Relaxed structures from a DFT study of an ordered monolayer of the phosphonic acid C4H11O3P (R-PO(OH)2 → RPO3H* + ½ H2, R = butyl) on bare W(110)

They can include metastable forms, forms that only their symmetry keeps from distorting, and reference structures, such as a clean host or a free molecule. Many lattices were held, and may come from another functional. Learned potentials proposed many of the starting structures, and made any amorphous part.

A slab (4 C, 10 H, 3 O, 1 P and 12 W atoms), relaxed in rev-vdW-DF2 with the first 6 atoms held:
30
Lattice="0.9126 5.1624 0 -3.6504 2.5812 0 0 0 36" pbc="T T F"
W -1.825 1.291 1
W -2.738 3.872 1
W 0 3.872 1
W 0 0 3.235
W -0.913 2.581 3.235
W -1.825 5.162 3.235
W -2.737 3.874 5.472
W -0.001 3.869 5.484
W -0.913 6.451 5.49
W -3.642 2.588 7.673
W -0.913 2.578 7.664
W -1.824 5.17 7.726
O 0.003 0.135 9.885
O -1.668 5.255 9.899
O -1.189 2.337 10.057
H -2.131 2.746 10.112
P -0.387 5.912 10.402
C -0.374 5.812 12.204
H -2.794 3.524 12.39
H -0.407 4.731 12.435
H -1.321 6.244 12.576
H -0.093 2.399 12.668
C -0.072 1.31 12.866
C -0.014 1.048 14.373
H -2.743 7.699 14.547
H -1.51 3.892 14.591
H -0.94 1.421 14.849
H -2.454 5.361 14.918
C -2.446 4.265 15.039
H -2.412 4.049 16.118

A slab (4 C, 10 H, 3 O, 1 P and 12 W atoms), relaxed in rev-vdW-DF2 with the first 6 atoms held:
30
Lattice="0.9126 5.1624 0 -3.6504 2.5812 0 0 0 36" pbc="T T F"
W -1.825 1.291 1
W -2.738 3.872 1
W 0 3.872 1
W 0 0 3.235
W -0.913 2.581 3.235
W -1.825 5.162 3.235
W -2.735 3.877 5.497
W -0.001 3.868 5.495
W -0.913 6.451 5.459
W -2.736 7.742 7.586
W -0.917 2.556 7.734
W -1.817 5.184 7.76
O -1.04 2.615 9.888
O -1.619 5.121 9.878
H -0.194 1.495 10.591
P -1.67 3.801 10.658
O -3.168 3.456 11.048
H 0.307 4.063 11.85
C -0.736 3.93 12.184
H -1.197 6.012 12.566
H -0.797 2.948 12.688
C -1.131 5.065 13.133
H -2.137 4.877 13.552
H -0.036 0.259 13.813
C -0.11 5.212 14.264
H -1.465 2.125 14.793
H -0.009 4.243 14.787
C -1.374 1.137 15.277
H -1.423 6.089 15.774
H -0.602 1.217 16.059

A slab (4 C, 10 H, 3 O, 1 P and 12 W atoms), relaxed in rev-vdW-DF2 with the first 6 atoms held:
30
Lattice="0.9126 5.1624 0 -3.6504 2.5812 0 0 0 36" pbc="T T F"
W -1.825 1.291 1
W -2.738 3.872 1
W 0 3.872 1
W 0 0 3.235
W -0.913 2.581 3.235
W -1.825 5.162 3.235
W -2.739 3.871 5.459
W 0.003 3.875 5.496
W -0.915 6.452 5.496
W -0.916 2.583 7.598
W -1.846 5.15 7.721
W -3.637 2.591 7.754
O -0.113 0.098 9.868
O -1.766 5.094 9.899
H -3.138 5.365 10.474
P -0.441 4.744 10.608
O -0.393 3.168 10.786
H -1.359 1.441 11.968
C -0.431 5.531 12.227
H -2.52 5.129 12.711
H 0.566 5.328 12.66
C -1.546 5.189 13.228
H -1.269 3.046 13.361
H -1.634 6.036 13.934
C -1.311 3.915 14.04
H -0.318 3.973 14.521
H -3.385 3.618 14.673
C -2.377 3.698 15.114
H -2.188 2.778 15.691
H -2.398 4.539 15.828

A slab (8 C, 20 H, 6 O, 2 P and 28 W atoms), relaxed in rev-vdW-DF2 with the first 14 atoms held:
64
Lattice="4.563 10.3248 0 -3.6504 2.5812 0 0 0 36" pbc="T T F"
W -1.825 1.291 1
W -2.738 3.872 1
W 0 3.872 1
W -0.913 6.453 1
W 1.825 6.453 1
W 0.913 9.034 1
W 3.65 9.034 1
W 0 0 3.235
W -0.913 2.581 3.235
W -1.825 5.162 3.235
W 0.913 5.162 3.235
W 0 7.744 3.235
W 2.738 7.744 3.235
W 1.825 10.325 3.235
W -1.826 1.29 5.5
W -2.737 3.874 5.485
W 0 3.87 5.455
W -0.914 6.449 5.492
W 1.821 6.452 5.5
W 0.912 9.036 5.477
W 3.65 9.034 5.492
W -1.827 5.162 7.607
W -3.642 2.593 7.687
W -0.899 2.601 7.688
W 2.73 7.743 7.666
W 0.008 7.758 7.677
W 1.83 10.331 7.731
W 0.898 5.139 7.755
O -3.526 2.617 9.903
O 0.944 5.358 9.896
O 0.117 7.806 9.87
O 1.85 10.492 9.914
H -0.374 1.455 10.138
O -1.062 2.219 10.093
O 2.578 7.409 10.113
H -0.374 9.236 10.15
P 1.114 6.781 10.418
P 2.041 11.914 10.434
H -1.259 6.47 11.93
H -0.383 4.972 12.23
C 0.884 6.725 12.205
C 1.97 11.926 12.236
H 3.46 9.104 12.3
H -2.514 2.663 12.534
C -0.448 6.031 12.542
H 0.898 7.768 12.572
H 0.712 10.203 12.603
H 2.877 11.422 12.617
H 1.738 6.203 12.67
C 0.703 11.288 12.819
H 0.708 3.186 13.708
C -0.814 6.124 14.024
H -2.018 4.313 14.151
C -2.119 5.394 14.341
H -0.9 7.189 14.314
C 0.589 11.524 14.328
H 2.079 8.675 14.492
H 4.22 10.032 14.521
H 0.007 5.708 14.638
H 3.017 7.196 14.799
H 1.501 11.146 14.825
C 3.006 8.289 14.948
H 1.236 2.94 15.394
H 2.95 8.477 16.031

A slab (8 C, 20 H, 6 O, 2 P and 28 W atoms), relaxed in rev-vdW-DF2 with the first 14 atoms held:
64
Lattice="-9.1259 2.5812 0 -0.9126 -5.1624 0 0 0 36" pbc="T T F"
W -2.738 -3.872 1
W -9.126 -1.291 1
W -6.388 -1.291 1
W -3.65 -1.291 1
W -0.913 -1.291 1
W -7.301 1.291 1
W -4.563 1.291 1
W -7.301 -2.581 3.235
W -4.563 -2.581 3.235
W -1.825 -2.581 3.235
W -8.213 0 3.235
W -5.476 0 3.235
W -2.738 0 3.235
W 0 0 3.235
W -5.479 -3.869 5.482
W -2.727 -3.881 5.481
W -9.124 -1.289 5.5
W -6.404 -1.279 5.472
W -3.644 -1.298 5.479
W -0.909 -1.296 5.497
W -7.303 1.294 5.498
W -4.569 -2.575 7.589
W -5.458 -0.027 7.647
W -7.3 -2.583 7.732
W -1.839 -2.579 7.722
W -8.197 0.009 7.745
W -2.74 0.019 7.7
W 0 -0.002 7.664
O -7.321 -2.801 9.881
O -1.957 -2.76 9.923
O -7.959 0.204 9.92
O -5.443 -0.02 10.005
O -2.803 0.411 9.96
H -0.523 -0.977 10.134
O -0.274 -0.013 10.085
H -4.502 0.303 10.178
P -2.394 -4.128 10.44
P -6.705 0.948 10.388
C -2.411 -4.035 12.244
C -6.75 1.024 12.189
H -6.268 -2.488 12.254
H -1.101 -2.328 12.42
H -7.678 1.57 12.438
H -3.323 -3.475 12.52
H -9.379 -1.288 12.487
H -6.867 -0.005 12.571
H -1.621 0.101 12.636
H -4.633 1.108 12.653
C -6.448 -3.432 12.802
C -1.168 -3.352 12.832
C -6.624 -3.135 14.293
H -5.303 -1.399 14.317
C -1.205 -3.291 14.361
H -7.565 -2.572 14.434
H -9.149 1.107 14.582
H -2.154 -2.824 14.68
H -8.193 -0.384 14.678
H -1.219 -4.318 14.771
H -4.517 -2.916 14.814
C -5.455 -2.341 14.874
H -5.838 1.082 14.851
C -9.158 0.069 14.954
H -5.621 -2.084 15.932
H -9.21 0.107 16.053

A slab (8 C, 20 H, 6 O, 2 P and 28 W atoms), relaxed in rev-vdW-DF2 with the first 14 atoms held:
64
Lattice="4.563 10.3248 0 -3.6504 2.5812 0 0 0 36" pbc="T T F"
W -1.825 1.291 1
W -2.738 3.872 1
W 0 3.872 1
W -0.913 6.453 1
W 1.825 6.453 1
W 0.913 9.034 1
W 3.65 9.034 1
W 0 0 3.235
W -0.913 2.581 3.235
W -1.825 5.162 3.235
W 0.913 5.162 3.235
W 0 7.744 3.235
W 2.738 7.744 3.235
W 1.825 10.325 3.235
W -2.737 3.874 5.485
W 0.001 3.87 5.456
W -0.914 6.449 5.494
W 1.822 6.451 5.501
W 0.913 9.035 5.477
W 3.649 9.033 5.493
W 2.738 11.614 5.5
W -1.828 5.162 7.608
W -3.643 2.593 7.69
W -0.899 2.6 7.686
W 2.73 7.742 7.668
W 0.007 7.758 7.677
W 1.83 10.329 7.73
W 0.899 5.137 7.756
O -3.528 2.612 9.903
O 0.946 5.356 9.897
O 0.117 7.802 9.871
O 1.851 10.491 9.914
H -0.374 1.461 10.143
O -1.063 2.22 10.096
O 2.577 7.408 10.117
H -0.375 9.236 10.155
P 1.114 6.779 10.421
P 2.041 11.911 10.434
H -1.261 6.472 11.922
H -0.393 4.972 12.238
C 0.88 6.721 12.207
C 1.966 11.923 12.237
H 3.456 9.108 12.287
H -2.512 2.66 12.533
C -0.455 6.033 12.541
H 0.901 7.762 12.576
H 0.7 10.208 12.613
H 2.868 11.414 12.622
H 1.731 6.193 12.672
C 0.693 11.295 12.817
H 0.695 3.195 13.699
C -0.828 6.14 14.02
H -2.03 4.329 14.163
C -2.134 5.412 14.34
H -0.917 7.208 14.3
C 0.568 11.548 14.321
H 2.059 8.687 14.468
H 4.192 10.059 14.501
H -0.009 5.732 14.642
H 3.004 7.22 14.811
H 1.478 11.18 14.83
C 2.983 8.315 14.941
H 1.217 2.97 15.391
H 2.914 8.523 16.019

A slab (4 C, 10 H, 3 O, 1 P and 16 W atoms), relaxed in rev-vdW-DF2 with the first 8 atoms held:
34
Lattice="3.6504 5.1624 0 -3.6504 2.5812 0 0 0 36" pbc="T T F"
W -1.825 1.291 1
W 0.913 1.291 1
W 0 3.872 1
W 2.738 3.872 1
W 0 0 3.235
W -0.913 2.581 3.235
W 1.825 2.581 3.235
W 0.913 5.162 3.235
W -1.825 1.295 5.466
W -2.738 3.867 5.47
W 0.007 3.881 5.514
W 2.732 3.864 5.512
W -3.64 2.589 7.61
W -0.925 2.566 7.628
W -1.848 5.119 7.736
W 0.936 5.204 7.775
O 1.744 2.613 9.907
O 1.014 5.071 9.888
H -1.219 3.938 10.497
P 0.94 3.724 10.615
O -0.555 3.208 10.767
H 0.027 6.613 11.639
H 2.928 5.603 11.922
C 1.595 3.93 12.275
C 2.989 4.572 12.316
H 1.608 2.928 12.74
H 0.864 4.531 12.843
H -1.667 2.216 13.114
H -2.448 3.73 13.605
C -0.099 7.158 13.74
C -2.375 2.655 13.835
H -0.041 6.116 14.11
H 2.843 5.093 14.414
H -1.947 2.561 14.846

A slab (4 C, 10 H, 3 O, 1 P and 16 W atoms), relaxed in rev-vdW-DF2 with the first 8 atoms held:
34
Lattice="3.6504 5.1624 0 -3.6504 2.5812 0 0 0 36" pbc="T T F"
W -1.825 1.291 1
W 0.913 1.291 1
W 0 3.872 1
W 2.738 3.872 1
W 0 0 3.235
W -0.913 2.581 3.235
W 1.825 2.581 3.235
W 0.913 5.162 3.235
W 0.915 1.296 5.51
W -0.001 3.87 5.5
W -0.908 6.455 5.461
W 1.822 6.453 5.481
W 0.911 5.164 7.603
W -0.931 2.563 7.692
W 3.636 5.145 7.677
W -1.803 5.187 7.76
O -0.904 2.469 9.883
O 1.672 2.519 9.898
H -2.387 2.521 10.24
O -3.342 2.898 10.269
P 0.397 1.914 10.479
H -0.096 4.357 11.86
C 0.379 2.269 12.244
H 1.612 4.046 12.157
C 0.596 3.771 12.494
H -0.597 1.932 12.638
H 1.157 1.663 12.74
H 0.047 6.273 13.549
C 0.403 4.159 13.961
H 1.725 5.888 14
C 0.67 5.644 14.208
H -0.628 3.906 14.275
H 1.071 3.549 14.598
H 0.462 5.929 15.25

A slab (4 C, 10 H, 3 O, 1 P and 16 W atoms), relaxed in rev-vdW-DF2 with the first 8 atoms held:
34
Lattice="5.4756 0 0 -1.8252 5.1624 0 0 0 36" pbc="T T F"
W 0.913 1.291 1
W 3.65 1.291 1
W 0 3.872 1
W 2.738 3.872 1
W 0 0 3.235
W 2.738 0 3.235
W -0.913 2.581 3.235
W 1.825 2.581 3.235
W 0.912 1.294 5.497
W 3.658 1.282 5.469
W -0.011 3.879 5.487
W 2.739 3.869 5.5
W 1.843 2.57 7.599
W 5.456 0.028 7.681
W -0.907 2.589 7.741
W 0.905 5.148 7.725
O -0.778 2.761 9.905
O 0.769 4.908 9.986
O -1.752 5.154 10.011
H 2.797 4.864 10.237
P -0.498 4.168 10.427
H 3.178 1.086 12.16
C -0.596 4.065 12.226
H 3.891 3.614 12.417
H 0.148 3.308 12.536
H 0.754 0.988 12.602
C 1.397 0.197 13.031
C 2.841 0.698 13.138
H 1.676 5.003 13.377
H 2.367 2.645 14.014
H 1.013 0.007 14.051
C 2.991 1.76 14.229
H 4.033 2.101 14.327
H 2.674 1.366 15.208

A slab (4 C, 10 H, 3 O, 1 P and 16 W atoms), relaxed in rev-vdW-DF2 with the first 8 atoms held:
34
Lattice="-5.4756 0 0 -0.9126 -5.1624 0 0 0 36" pbc="T T F"
W -5.476 -3.872 1
W -2.738 -3.872 1
W -3.65 -1.291 1
W -0.913 -1.291 1
W -4.563 -2.581 3.235
W -1.825 -2.581 3.235
W -2.738 0 3.235
W 0 0 3.235
W -5.484 -3.866 5.491
W -2.738 -3.871 5.494
W -3.656 -1.285 5.487
W -0.901 -1.301 5.482
W -2.734 -0.006 7.598
W -4.571 -2.601 7.743
W -1.847 -2.555 7.665
W -5.464 -0.008 7.736
O -6.289 -4.995 9.894
O -4.71 -2.872 9.976
O -1.763 -2.595 10.047
H -2.686 -2.924 10.225
P -5.984 -3.596 10.426
H -2.185 -5.124 12.137
C -6.009 -3.722 12.226
H -5.187 -4.414 12.484
H -2.653 -3.488 12.64
H -5.763 -2.736 12.658
C -1.871 -4.263 12.757
H -2.581 -0.908 14.141
C -1.801 -4.695 14.223
H -0.119 -0.32 14.329
H -3.918 -4.429 14.683
C -2.231 -0.049 14.741
H -1.461 -3.847 14.845
H -2.166 -0.376 15.79
